Relaxed surfaces of GeIrO4 (Cmmm)

Miller indices refer to the conventional cell with roughly a = 6.3 Å, b = 6.4 Å, c = 3.1 Å. A slab's termination, or an adsorbate's site, needn't be the most stable one. Unless it was free, the lattice is the bulk crystal's, which may come from another functional.

A (100) slab with O2H added as an adsorbate (Ge12HIr12O50), relaxed in RPBE with the first 44 atoms held:
75
Lattice="6.1577 0 0 0 12.9074 0 0 0 23.324" pbc="T T F"
O 0 6.452 5.896
O 3.079 6.452 5.896
O 0 12.905 5.896
O 3.079 12.905 5.896
O 1.539 2.035 7.025
O 4.618 2.035 7.025
O 1.539 4.412 7.021
O 4.618 4.412 7.021
O 1.539 8.489 7.025
O 4.618 8.489 7.025
O 1.539 10.866 7.021
O 4.618 10.866 7.021
Ir 1.539 6.451 7.096
Ir 4.618 6.451 7.096
Ir 1.539 12.904 7.096
Ir 4.618 12.904 7.096
Ge 0 3.224 7.295
Ge 3.079 3.224 7.295
Ge 0 9.678 7.295
Ge 3.079 9.678 7.295
O 0 6.451 8.424
O 3.079 6.451 8.424
O 0 12.904 8.424
O 3.079 12.904 8.424
O 0 3.228 9.127
O 3.079 3.228 9.127
O 0 9.682 9.127
O 3.079 9.682 9.127
Ge 0 0 10.412
Ge 3.079 0 10.412
O 1.539 1.21 10.41
O 4.618 1.21 10.41
Ir 1.539 3.227 10.412
Ir 4.618 3.227 10.412
O 1.539 5.244 10.414
O 4.618 5.244 10.414
Ge 0 6.454 10.412
Ge 3.079 6.454 10.412
O 1.539 7.664 10.41
O 4.618 7.664 10.41
Ir 1.539 9.681 10.412
Ir 4.618 9.681 10.412
O 1.539 11.697 10.414
O 4.618 11.697 10.414
O 6.156 9.685 11.648
O 0 3.227 11.7
O 3.079 3.226 11.701
O 3.08 9.681 11.722
O 3.078 0.012 12.397
O 6.156 0.037 12.375
O 0 6.402 12.373
O 3.084 6.435 12.397
Ge 0 3.227 13.531
Ge 3.081 3.225 13.539
Ge 0.001 9.68 13.469
O 1.482 8.478 13.642
Ir 1.523 6.459 13.7
Ir 4.643 6.466 13.708
O 4.688 8.481 13.674
Ge 3.067 9.679 13.729
O 1.476 10.876 13.669
O 4.676 10.87 13.696
Ir 1.517 12.899 13.707
Ir 4.637 12.895 13.71
O 1.53 2.038 13.807
O 4.627 2.037 13.806
O 1.534 4.415 13.816
O 4.628 4.416 13.816
O 6.157 0.007 14.94
O 0.008 6.464 14.94
O 3.082 6.49 14.871
O 3.076 12.893 14.864
O 3.198 9.682 15.608
O 1.922 9.552 16.283
H 1.969 8.617 16.569
